Relaxed point defects in TaMgTl3K8O3F12 (I4mm)

Each is one defect in a periodic cell, named by the atoms that it adds and removes. Nearby atoms may have rearranged, and its site needn't be the most stable one. Unless it was free, the lattice is the bulk crystal's, which may come from another functional.

One interstitial H atom (F108HK72Mg9O27Ta9Tl27, charge +1), relaxed in r2SCAN:
253
Lattice="11.7627 0 0 0 11.7627 0 5.8813 5.8813 32.6696" pbc="T T T"
O 3.941 3.936 1.791
O 7.846 3.936 1.814
O 11.791 3.925 1.809
O 3.948 7.833 1.782
O 7.845 7.841 1.79
O 11.781 7.843 1.802
O 3.939 11.763 1.802
O 7.857 11.753 1.808
O 11.782 11.762 1.816
K 1.983 1.963 2.054
K 5.895 1.96 2.053
K 9.815 1.963 2.058
K 1.98 5.885 2.051
K 5.894 5.884 2.052
K 9.817 5.884 2.054
K 1.983 9.796 2.053
K 5.892 9.798 2.05
K 9.815 9.795 2.054
F 1.95 1.94 4.64
F 5.865 1.94 4.639
F 9.788 1.94 4.642
K 3.917 3.909 4.635
K 7.835 3.91 4.637
K 11.759 3.908 4.636
F 1.95 5.862 4.638
F 5.865 5.863 4.64
F 9.789 5.863 4.64
K 3.917 7.826 4.635
K 7.834 7.826 4.634
K 11.758 7.828 4.636
F 1.951 9.778 4.639
F 5.866 9.779 4.637
F 9.788 9.778 4.64
K 3.916 11.748 4.636
K 7.836 11.748 4.636
K 11.759 11.748 4.637
F 3.923 3.921 7.242
F 7.843 3.921 7.244
F 11.765 3.921 7.244
F 3.923 7.842 7.242
F 7.843 7.842 7.242
F 11.765 7.842 7.244
F 3.923 11.762 7.244
F 7.843 11.762 7.244
F 11.765 11.762 7.245
K 1.958 1.955 7.291
K 5.878 1.955 7.29
K 9.799 1.955 7.291
K 1.958 5.876 7.29
K 5.878 5.876 7.29
K 9.799 5.876 7.29
K 1.958 9.796 7.291
K 5.878 9.796 7.29
K 9.799 9.796 7.29
F 1.927 1.93 9.915
F 5.848 1.93 9.915
F 9.769 1.929 9.915
K 3.895 3.898 9.898
K 7.817 3.898 9.898
K 11.737 3.898 9.897
F 1.927 5.851 9.915
F 5.848 5.851 9.915
F 9.769 5.851 9.915
K 3.896 7.819 9.898
K 7.816 7.819 9.897
K 11.737 7.819 9.898
F 1.927 9.771 9.916
F 5.848 9.771 9.915
F 9.769 9.771 9.915
K 3.895 11.74 9.898
K 7.816 11.74 9.897
K 11.737 11.74 9.898
F 3.904 3.91 12.493
F 7.825 3.91 12.493
F 11.746 3.91 12.492
F 3.904 7.831 12.493
F 7.825 7.831 12.493
F 11.746 7.831 12.493
F 3.904 11.752 12.493
F 7.825 11.751 12.492
F 11.746 11.751 12.493
K 5.864 5.872 12.578
K 9.785 5.872 12.578
K 13.705 5.872 12.579
K 5.863 9.793 12.578
K 9.784 9.792 12.577
K 13.706 9.793 12.578
K 5.863 13.714 12.578
K 9.784 13.714 12.577
K 13.706 13.714 12.578
Tl 3.909 3.938 15.215
Tl 7.83 3.938 15.214
Tl 11.752 3.939 15.215
Tl 3.91 7.858 15.216
Tl 7.83 7.858 15.215
Tl 11.752 7.857 15.215
Tl 3.91 11.778 15.215
Tl 7.829 11.778 15.215
Tl 11.752 11.778 15.213
F 9.787 13.746 15.347
F 5.867 5.904 15.355
F 9.789 5.905 15.354
F 13.71 5.905 15.357
F 5.866 9.823 15.357
F 9.787 9.821 15.35
F 13.713 9.821 15.354
F 5.866 13.744 15.354
F 13.713 13.746 15.351
F 5.87 3.945 17.369
F 9.792 3.946 17.363
F 13.714 3.946 17.368
F 3.909 5.908 17.374
Mg 5.869 5.906 17.36
F 7.83 5.907 17.369
Mg 9.791 5.905 17.361
F 11.752 5.909 17.375
Mg 13.712 5.905 17.363
F 5.868 7.866 17.374
F 9.794 7.864 17.37
F 13.714 7.865 17.377
F 3.91 9.825 17.378
Mg 5.87 9.825 17.364
F 7.829 9.825 17.369
Mg 9.79 9.824 17.357
F 11.752 9.817 17.363
Mg 13.713 9.825 17.359
F 5.868 11.786 17.375
F 9.787 11.786 17.357
F 13.72 11.786 17.363
F 3.911 13.745 17.37
Mg 5.87 13.747 17.361
F 7.829 13.746 17.363
Mg 9.789 13.749 17.352
Mg 13.713 13.748 17.357
F 11.751 13.753 17.356
F 5.871 5.907 19.374
F 9.797 5.907 19.377
F 13.712 5.908 19.38
F 5.871 9.829 19.38
F 9.791 9.823 19.37
F 13.716 9.824 19.373
F 5.872 13.745 19.377
F 9.788 13.753 19.364
F 13.718 13.75 19.37
Tl 11.75 3.949 19.487
Tl 3.907 3.952 19.49
Tl 7.818 3.959 19.477
Tl 3.908 7.87 19.492
Tl 7.826 7.871 19.49
Tl 11.745 7.868 19.488
Tl 3.909 11.796 19.487
Tl 7.828 11.79 19.487
Tl 11.739 11.799 19.46
K 5.851 5.928 22.136
K 9.779 5.923 22.148
K 9.762 9.822 22.126
K 13.685 9.853 22.078
F 11.74 11.787 22.143
K 5.852 13.763 22.149
K 9.712 13.821 22.088
K 13.717 13.774 22.125
K 13.698 5.92 22.153
F 7.818 7.873 22.245
K 5.856 9.844 22.152
F 7.798 15.74 22.227
F 15.663 15.717 22.245
F 11.768 7.913 22.291
F 15.619 7.923 22.286
F 7.838 11.812 22.253
F 15.628 11.769 22.287
F 11.728 15.689 22.252
K 11.458 12.078 24.594
F 5.864 5.921 24.836
K 7.822 7.881 24.831
F 9.794 9.897 24.838
K 7.762 11.797 24.84
F 13.633 13.734 24.837
K 15.654 15.721 24.833
K 7.772 15.761 24.82
K 11.738 15.768 24.838
F 9.785 5.926 24.861
F 13.708 5.942 24.862
K 11.678 7.842 24.872
K 15.749 7.796 24.854
F 5.84 9.836 24.862
K 15.694 11.858 24.868
F 5.829 13.76 24.863
F 9.66 13.855 24.868
F 13.483 10.049 25.16
H 12.907 10.589 25.988
F 12.339 11.148 26.816
F 15.812 7.706 27.423
F 7.909 7.824 27.427
F 7.929 11.741 27.431
F 15.719 11.67 27.449
F 11.742 15.564 27.424
F 15.659 15.607 27.427
F 7.792 15.684 27.43
K 5.913 5.838 27.54
K 13.738 5.793 27.545
K 9.809 5.863 27.549
F 11.832 7.786 27.453
K 9.848 9.722 27.514
K 5.963 9.775 27.547
K 5.873 13.704 27.55
K 13.782 13.665 27.515
K 9.645 13.851 27.56
K 14.028 9.486 27.89
Tl 7.859 7.841 30.246
Tl 7.855 11.755 30.245
Tl 11.784 15.683 30.242
Tl 15.697 15.681 30.245
Tl 11.767 7.817 30.269
Tl 15.755 7.786 30.336
Tl 11.781 11.757 30.333
Tl 15.722 11.77 30.268
Tl 7.84 15.698 30.269
F 5.902 5.882 30.414
F 9.817 5.888 30.404
F 13.746 5.89 30.412
F 5.896 9.801 30.412
F 9.822 9.8 30.384
F 13.744 9.803 30.447
F 5.896 13.731 30.404
F 9.816 13.732 30.376
F 13.747 13.723 30.384
O 9.837 11.766 32.344
O 11.78 13.713 32.344
O 7.86 5.888 32.399
O 11.781 5.889 32.395
O 15.703 5.892 32.399
O 5.895 7.844 32.398
O 9.827 7.846 32.39
O 13.738 7.845 32.417
O 7.861 9.812 32.388
O 11.78 9.826 32.371
O 15.702 9.813 32.416
O 5.899 11.766 32.395
O 13.724 11.766 32.371
O 7.86 13.724 32.386
O 15.7 13.723 32.391
O 5.901 15.687 32.399
O 9.826 15.687 32.386
O 13.738 15.686 32.387
Ta 9.82 5.883 32.638
Ta 13.737 5.88 32.644
Ta 5.902 9.807 32.645
Ta 9.817 9.802 32.628
Ta 13.743 9.801 32.649
Ta 5.899 13.724 32.638
Ta 9.816 13.728 32.619
Ta 13.742 13.727 32.627
Ta 5.903 5.879 32.653

One interstitial H atom (F108HK72Mg9O27Ta9Tl27, charge -1), loosely relaxed in r2SCAN:
253
Lattice="11.7627 0 0 0 11.7627 0 5.8813 5.8813 32.6696" pbc="T T T"
O 3.927 3.924 1.788
O 7.847 3.925 1.789
O 11.769 3.925 1.789
O 3.927 7.847 1.788
O 7.848 7.847 1.787
O 11.769 7.847 1.787
O 3.927 11.77 1.787
O 7.847 11.769 1.789
O 11.769 11.769 1.789
K 1.964 1.964 2.012
K 5.886 1.964 2.012
K 9.806 1.964 2.015
K 1.965 5.884 2.011
K 5.885 5.884 2.01
K 9.806 5.884 2.009
K 1.965 9.806 2.01
K 5.885 9.807 2.01
K 9.806 9.806 2.008
F 1.943 1.944 4.612
F 5.869 1.944 4.611
F 9.787 1.944 4.616
K 3.913 3.907 4.593
K 7.834 3.91 4.598
K 11.754 3.91 4.598
F 1.948 5.862 4.607
F 5.864 5.862 4.606
F 9.787 5.861 4.605
K 3.912 7.832 4.597
K 7.831 7.832 4.585
K 11.755 7.832 4.585
F 1.948 9.789 4.607
F 5.864 9.789 4.606
F 9.787 9.79 4.603
K 3.912 11.757 4.594
K 7.834 11.755 4.6
K 11.755 11.755 4.599
F 3.923 3.91 7.196
F 7.844 3.917 7.206
F 11.764 3.917 7.206
F 3.923 7.842 7.206
F 7.838 7.841 7.177
F 11.769 7.841 7.177
K 9.799 9.8 7.249
F 3.923 11.773 7.197
F 7.844 11.767 7.207
F 11.764 11.766 7.206
K 1.955 1.956 7.266
K 5.881 1.956 7.266
K 9.799 1.956 7.276
K 1.965 5.87 7.255
K 5.872 5.871 7.254
K 9.799 5.874 7.251
K 1.964 9.803 7.255
K 5.872 9.804 7.255
K 7.801 7.817 9.833
K 11.764 7.817 9.832
F 1.925 1.931 9.881
F 5.857 1.931 9.882
F 9.773 1.926 9.895
K 3.898 3.88 9.876
K 7.811 3.895 9.886
K 11.75 3.895 9.886
F 1.954 5.82 9.858
F 5.831 5.819 9.855
F 9.775 5.84 9.852
K 3.9 7.82 9.894
F 1.951 9.804 9.858
F 5.833 9.803 9.859
F 9.773 9.778 9.853
K 7.808 11.742 9.884
K 11.753 11.741 9.884
K 3.898 11.755 9.877
F 7.573 7.823 12.339
F 12.009 7.826 12.33
F 3.908 3.875 12.448
F 3.908 11.776 12.448
F 7.824 3.884 12.46
F 11.753 3.883 12.46
K 9.792 5.828 12.543
F 3.912 7.825 12.464
K 9.793 9.841 12.538
F 7.824 11.769 12.458
F 11.754 11.77 12.457
K 5.832 5.853 12.595
K 13.751 5.855 12.596
K 5.833 9.8 12.598
K 13.752 9.799 12.598
K 5.869 13.709 12.611
K 9.79 13.712 12.622
K 13.712 13.71 12.61
H 9.79 7.846 13.954
Tl 7.979 7.85 15.019
Tl 11.648 7.852 15.015
Tl 3.931 3.912 15.241
Tl 7.838 3.94 15.25
Tl 11.785 3.941 15.249
Tl 3.93 7.851 15.24
Tl 3.928 11.792 15.239
Tl 7.839 11.765 15.249
Tl 11.785 11.763 15.249
F 9.817 5.727 15.418
F 5.83 5.806 15.366
F 13.802 5.808 15.366
F 5.833 9.91 15.367
F 13.802 9.91 15.368
F 9.816 9.981 15.414
F 5.907 13.738 15.397
F 9.817 13.742 15.403
F 13.725 13.738 15.396
F 9.815 7.859 17.3
F 5.9 3.933 17.412
F 13.736 3.933 17.412
F 3.937 5.866 17.4
Mg 5.901 5.905 17.359
F 7.855 5.872 17.409
Mg 9.818 5.896 17.387
F 11.781 5.874 17.409
Mg 13.735 5.905 17.359
F 5.83 7.859 17.427
F 13.81 7.859 17.427
Mg 5.9 9.813 17.36
F 7.854 9.848 17.409
Mg 9.818 9.821 17.386
F 11.781 9.847 17.409
Mg 13.734 9.812 17.36
F 3.936 9.857 17.4
F 5.9 11.785 17.413
F 13.735 11.785 17.413
F 3.936 13.741 17.411
Mg 5.898 13.74 17.4
F 7.858 13.741 17.411
Mg 9.818 13.74 17.41
F 11.777 13.741 17.411
Mg 13.737 13.74 17.399
F 9.819 3.928 17.458
F 9.82 11.79 17.456
F 5.898 5.893 19.395
F 9.822 5.941 19.4
F 13.746 5.894 19.395
F 5.897 9.831 19.396
F 9.82 9.782 19.399
F 13.746 9.831 19.396
F 5.909 13.745 19.414
F 9.822 13.743 19.429
F 13.734 13.744 19.413
Tl 7.856 3.948 19.512
Tl 11.78 3.948 19.511
Tl 3.935 3.951 19.505
Tl 3.936 7.858 19.488
Tl 7.836 7.856 19.472
Tl 11.796 7.858 19.472
Tl 3.936 11.766 19.505
Tl 7.856 11.769 19.511
Tl 11.779 11.768 19.51
K 5.88 5.89 22.158
K 9.804 5.89 22.153
K 13.729 5.889 22.158
K 5.881 9.799 22.158
K 9.806 9.798 22.152
K 13.73 9.799 22.158
K 5.883 13.726 22.162
K 9.806 13.726 22.166
K 13.727 13.726 22.161
F 7.838 7.84 22.259
F 11.764 7.839 22.259
F 15.682 7.84 22.289
F 7.839 11.756 22.28
F 11.763 11.756 22.279
F 15.682 11.758 22.277
F 7.839 15.686 22.28
F 11.762 15.686 22.28
F 15.682 15.686 22.277
K 7.847 7.847 24.846
K 11.77 7.847 24.846
F 5.893 5.892 24.877
F 9.813 5.895 24.872
F 13.733 5.892 24.877
K 15.689 7.846 24.862
F 5.894 9.812 24.878
F 9.814 9.809 24.872
F 13.733 9.812 24.877
K 7.848 11.766 24.856
K 11.768 11.766 24.856
K 15.69 11.766 24.855
F 5.892 13.733 24.878
F 9.813 13.733 24.88
F 13.735 13.733 24.877
K 7.847 15.69 24.856
K 11.768 15.69 24.857
K 15.689 15.69 24.855
K 5.861 5.859 27.531
K 9.78 5.86 27.526
K 13.699 5.859 27.531
F 7.809 7.808 27.458
F 11.729 7.808 27.457
F 15.65 7.807 27.468
K 5.861 9.779 27.531
K 9.78 9.777 27.526
K 13.7 9.779 27.531
F 7.809 11.728 27.463
F 11.728 11.728 27.464
F 15.65 11.728 27.463
K 5.859 13.7 27.53
K 9.78 13.7 27.532
K 13.701 13.7 27.53
F 7.808 15.649 27.463
F 11.728 15.65 27.464
F 15.65 15.65 27.463
Tl 7.844 7.844 30.22
Tl 11.765 7.844 30.22
Tl 15.686 7.843 30.221
Tl 7.844 11.764 30.22
Tl 11.765 11.764 30.221
Tl 15.686 11.764 30.221
Tl 7.844 15.686 30.22
Tl 11.765 15.686 30.221
Tl 15.686 15.686 30.221
F 5.889 5.889 30.393
F 9.81 5.889 30.392
F 13.731 5.889 30.394
F 5.889 9.809 30.393
F 9.81 9.81 30.392
F 13.731 9.81 30.394
F 5.889 13.73 30.393
F 9.81 13.73 30.393
F 13.731 13.73 30.392
O 7.848 5.89 32.383
O 11.77 5.89 32.383
O 15.69 5.89 32.384
O 5.89 7.848 32.383
O 9.811 7.848 32.38
O 13.731 7.848 32.383
O 7.848 9.81 32.383
O 11.769 9.81 32.383
O 15.69 9.81 32.384
O 5.89 11.769 32.383
O 9.811 11.769 32.383
O 13.732 11.769 32.383
O 7.849 13.731 32.382
O 11.769 13.731 32.382
O 15.69 13.731 32.381
O 5.891 15.69 32.383
O 9.811 15.69 32.383
O 13.732 15.69 32.383
Ta 5.887 5.886 32.62
Ta 9.808 5.887 32.618
Ta 13.729 5.886 32.62
Ta 5.887 9.807 32.619
Ta 9.808 9.807 32.618
Ta 13.729 9.807 32.62
Ta 5.887 13.728 32.618
Ta 9.808 13.728 32.619
Ta 13.729 13.728 32.618

One interstitial H atom (F108HK72Mg9O27Ta9Tl27, atomic moments summing to 0.6 μB), relaxed in r2SCAN:
253
Lattice="11.7627 0 0 0 11.7627 0 5.8813 5.8813 32.6696" pbc="T T T"
O 3.928 3.927 1.787
O 7.848 3.927 1.786
O 11.77 3.927 1.787
O 3.928 7.848 1.787
O 7.849 7.848 1.788
O 11.77 7.848 1.788
O 3.928 11.77 1.787
O 7.848 11.769 1.787
O 11.77 11.769 1.787
K 1.966 1.965 2.015
K 5.887 1.965 2.015
K 9.808 1.965 2.015
K 1.966 5.886 2.014
K 5.887 5.886 2.014
K 9.807 5.886 2.013
K 1.966 9.807 2.014
K 5.886 9.807 2.014
K 9.808 9.807 2.013
F 1.949 1.948 4.624
F 5.87 1.948 4.625
F 9.791 1.948 4.625
K 3.916 3.915 4.594
K 7.837 3.915 4.596
K 11.757 3.914 4.595
F 1.949 5.869 4.623
F 5.87 5.869 4.623
F 9.791 5.869 4.624
K 3.916 7.835 4.596
K 7.836 7.835 4.596
K 11.758 7.836 4.597
F 1.949 9.79 4.623
F 5.87 9.79 4.623
F 9.79 9.789 4.624
K 3.915 11.756 4.595
K 7.837 11.757 4.596
K 11.757 11.757 4.596
F 3.925 3.923 7.22
F 7.847 3.925 7.222
F 11.767 3.925 7.222
F 3.925 7.845 7.222
F 7.845 7.845 7.224
F 11.767 7.845 7.224
F 3.925 11.768 7.221
F 7.846 11.766 7.223
F 11.766 11.766 7.223
K 1.959 1.959 7.264
K 5.882 1.959 7.264
K 9.802 1.959 7.265
K 1.961 5.88 7.262
K 5.88 5.88 7.261
K 9.802 5.881 7.264
K 1.961 9.801 7.262
K 5.88 9.801 7.262
K 9.802 9.8 7.264
F 1.934 1.934 9.897
F 5.858 1.934 9.897
F 9.777 1.934 9.898
K 3.903 3.897 9.878
K 7.824 3.9 9.877
K 11.745 3.9 9.877
F 1.939 5.849 9.892
F 5.851 5.849 9.892
F 9.777 5.86 9.9
K 3.903 7.823 9.879
K 7.814 7.822 9.881
K 11.755 7.823 9.88
F 1.939 9.781 9.892
F 5.852 9.781 9.892
F 9.777 9.771 9.899
K 3.903 11.748 9.877
K 7.824 11.745 9.877
K 11.746 11.745 9.877
F 3.911 3.894 12.474
F 7.836 3.91 12.471
F 11.747 3.909 12.47
F 3.911 7.83 12.477
F 7.751 7.832 12.479
F 11.834 7.83 12.473
F 3.91 11.765 12.474
F 7.836 11.752 12.471
F 11.748 11.752 12.47
K 5.859 5.858 12.566
K 9.795 5.862 12.569
K 13.729 5.857 12.566
K 5.858 9.807 12.565
K 9.794 9.806 12.566
K 13.729 9.806 12.564
K 5.875 13.713 12.573
K 9.793 13.712 12.574
K 13.71 13.713 12.574
H 9.805 7.846 14.429
Tl 3.93 3.937 15.231
Tl 7.844 3.909 15.228
Tl 11.781 3.909 15.228
Tl 3.931 7.851 15.223
Tl 7.866 7.852 15.214
Tl 11.758 7.85 15.212
Tl 3.929 11.764 15.231
Tl 7.844 11.793 15.227
Tl 11.779 11.793 15.227
F 5.933 5.928 15.349
F 13.698 5.929 15.349
F 5.932 9.782 15.348
F 13.698 9.781 15.348
F 9.813 5.718 15.38
F 9.816 9.991 15.379
F 5.839 13.737 15.362
F 9.816 13.738 15.379
F 13.791 13.737 15.364
F 3.936 5.901 17.345
F 9.817 7.857 17.295
F 3.936 9.816 17.344
F 5.895 3.939 17.362
F 9.819 3.926 17.426
F 13.742 3.939 17.363
Mg 5.898 5.898 17.368
F 7.858 5.909 17.359
Mg 9.818 5.886 17.373
F 11.777 5.909 17.358
Mg 13.737 5.898 17.369
F 5.896 7.857 17.37
F 13.742 7.857 17.37
Mg 5.898 9.816 17.368
F 7.858 9.808 17.357
Mg 9.818 9.828 17.372
F 11.777 9.809 17.358
Mg 13.736 9.816 17.368
F 5.895 11.775 17.361
F 9.818 11.788 17.424
F 13.742 11.775 17.362
F 3.936 13.74 17.383
Mg 5.893 13.738 17.376
F 7.853 13.739 17.374
Mg 9.818 13.738 17.396
F 11.782 13.74 17.376
Mg 13.742 13.739 17.377
F 5.895 5.9 19.379
F 9.822 5.93 19.381
F 13.748 5.9 19.379
F 5.895 9.823 19.378
F 9.821 9.793 19.38
F 13.748 9.823 19.379
F 5.907 13.743 19.388
F 9.821 13.742 19.412
F 13.737 13.743 19.389
Tl 3.936 3.937 19.524
Tl 7.856 3.939 19.527
Tl 11.777 3.939 19.528
Tl 3.936 7.857 19.521
Tl 7.852 7.856 19.522
Tl 11.781 7.857 19.522
Tl 3.935 11.777 19.524
Tl 7.857 11.775 19.527
Tl 11.777 11.774 19.527
K 5.88 5.88 22.183
K 9.802 5.881 22.183
K 13.723 5.88 22.183
F 7.836 7.836 22.231
F 11.758 7.836 22.231
F 15.678 7.836 22.235
K 5.88 9.802 22.183
K 9.802 9.801 22.183
K 13.723 9.802 22.183
F 7.837 11.756 22.239
F 11.757 11.756 22.239
F 15.678 11.757 22.236
K 5.881 13.722 22.185
K 9.802 13.723 22.191
K 13.722 13.722 22.185
F 7.836 15.678 22.239
F 11.757 15.678 22.239
F 15.678 15.678 22.236
F 5.888 5.888 24.848
F 9.809 5.889 24.847
F 13.731 5.888 24.847
K 7.843 7.843 24.847
K 11.765 7.843 24.847
K 15.685 7.843 24.849
F 5.888 9.808 24.848
F 9.81 9.808 24.847
F 13.731 9.809 24.848
K 15.686 11.764 24.85
F 5.888 13.73 24.849
F 13.731 13.73 24.849
K 15.685 15.685 24.85
K 7.844 11.764 24.851
K 11.765 11.764 24.851
F 9.81 13.731 24.853
K 7.844 15.685 24.851
K 11.765 15.686 24.851
F 7.8 7.799 27.434
F 11.722 7.8 27.435
F 15.642 7.799 27.436
F 7.8 11.72 27.438
F 11.722 11.72 27.438
F 15.642 11.72 27.437
F 7.801 15.642 27.438
F 11.722 15.642 27.438
F 15.642 15.641 27.437
K 5.854 5.853 27.532
K 9.775 5.854 27.532
K 13.696 5.853 27.532
K 5.854 9.773 27.532
K 9.775 9.773 27.532
K 13.696 9.773 27.532
K 5.854 13.695 27.533
K 9.775 13.695 27.535
K 13.696 13.695 27.533
Tl 7.843 7.843 30.221
Tl 11.765 7.843 30.222
Tl 15.684 7.843 30.222
Tl 7.843 11.764 30.221
Tl 11.765 11.764 30.222
Tl 15.684 11.764 30.222
Tl 7.843 15.685 30.222
Tl 11.764 15.685 30.222
Tl 15.686 15.685 30.222
F 5.889 5.89 30.391
F 9.811 5.889 30.392
F 13.731 5.889 30.392
F 5.889 9.81 30.392
F 9.81 9.81 30.392
F 13.731 9.81 30.392
F 5.89 13.731 30.392
F 9.811 13.731 30.392
F 13.731 13.731 30.392
O 7.849 5.891 32.38
O 11.771 5.891 32.38
O 15.691 5.891 32.38
O 5.891 7.849 32.38
O 9.812 7.849 32.38
O 13.733 7.849 32.38
O 7.849 9.811 32.38
O 11.771 9.811 32.38
O 15.691 9.811 32.38
O 5.891 11.77 32.38
O 9.812 11.77 32.38
O 13.732 11.77 32.38
O 7.849 13.732 32.381
O 11.771 13.732 32.38
O 15.691 13.732 32.38
O 5.891 15.691 32.38
O 9.812 15.691 32.38
O 13.732 15.691 32.38
Ta 5.887 5.887 32.617
Ta 9.809 5.887 32.618
Ta 13.73 5.887 32.617
Ta 5.887 9.809 32.618
Ta 9.809 9.808 32.618
Ta 13.73 9.808 32.617
Ta 5.887 13.729 32.618
Ta 9.809 13.729 32.618
Ta 13.73 13.729 32.618
